AgFe2BiF8 (I422)

AgFe2BiF8 was derived from AgCu2BiF8 (I422; itself a constructed crystal) by replacing Cu by Fe.

Method
Our DFT code relaxed the cell in HSE06, with our DFT code's soft PAW datasets, plane waves to 420 eV, Gaussian smearing of 0.02 eV, and energies, forces and stresses corrected to twice the k-points along each axis by r2SCAN's change. A copy was also relaxed with r2SCAN (our DFT code) and the machine-learned potential PET-OMat-S.

Computing times, on virtual CPUs of a shared AMD EPYC server
Method | k-points | One run
HSE06 (our DFT code) | 3×3×3 | 84 s on 2 CPUs
r2SCAN (our DFT code) | 6×6×6 | 2.5 min on 1 CPU
r2SCAN+rVV10 (our DFT code) | 6×6×6 | 94 s on 1 CPU
HISS (our DFT code) | 3×3×3 | 76 s on 2 CPUs
PET-OMat-S | n/a | under 1 s on 1 CPU
PBEsol+DMFT (w2dynamics) | 6×6×6 | not given
One run is the wall time to compute the 12-atom cell from scratch, at fixed geometry with those k-points, plus any analysis of its bands, orbitals and charges, which differs between methods. Semilocal runs correct the energies, forces and stresses of HSE06 (our DFT code) and HISS (our DFT code) for a coarse k-mesh, and a single run's time leaves them out. DMFT's k-points and times are for primitive cells, which can have fewer atoms, and one run covers its bands and all the iterations of its loop.

A machine-learned potential finds that this structure, once disturbed, distorts and gains at least 29 meV per atom. Spin-orbit coupling is left out of the properties listed below, though the crystal holds Bi. The HSE06 k-mesh is coarse, which can put its gap about 0.05 eV off. Bulk AgFe2BiF8 was computed with parallel spins. At its relaxed geometry under PBEsol, the lower of two antiparallel starts ends within 15 meV per magnetic atom, so the true order is left open.

Structure
The crystal is tetragonal, I422 (No. 97), with a = 5.709 Å, c = 10.726 Å. Its sites are F 16k (0.343, 0.194, 0.1226); Fe 4d (0, 1/2, 1/4); Ag 2a (0, 0, 0); Bi 2b (0, 0, 1/2).

Properties
Property | Method and value
Band gap (eV) | HSE06 gives 3.73, r2SCAN gives 1.40
Formation energy (eV/atom) | HSE06 gives −2.253, r2SCAN gives −2.193
Spin moment per atom (μB) | HSE06 gives 0.67, r2SCAN gives 0.67
Volume per atom (Å³) | HSE06 gives 14.56, r2SCAN gives 14.14, PET-OMat-S gives 14.63

The hybrid HISS in our DFT code disagrees on the band gap, giving 5.01 eV. Local-orbital LDA in the program CP2K has no result, as it didn't converge within the allowed steps. TASK in the program GPAW has no result, as it didn't converge within the allowed steps. Dynamical mean-field theory (PBEsol+DMFT in w2dynamics; U = 7.2 eV and J = 0.82 eV on Fe d; a static U of 12 eV on F p) describes the paramagnet at 600 K. Such results depend on U and J, and a gap is typically 0.6 eV off. The paramagnet is an insulator, whose states are 13% Fe d just below the gap and 27% just above. It has a gap of about 3.6 eV and unscreened d moments of up to 3.9 μB.

Stability
At 0 K, HSE06 finds no imaginary vibration at the zone centre, though PET-OMat-S finds it unstable, with imaginary vibration at the zone centre (down to 40i cm⁻¹).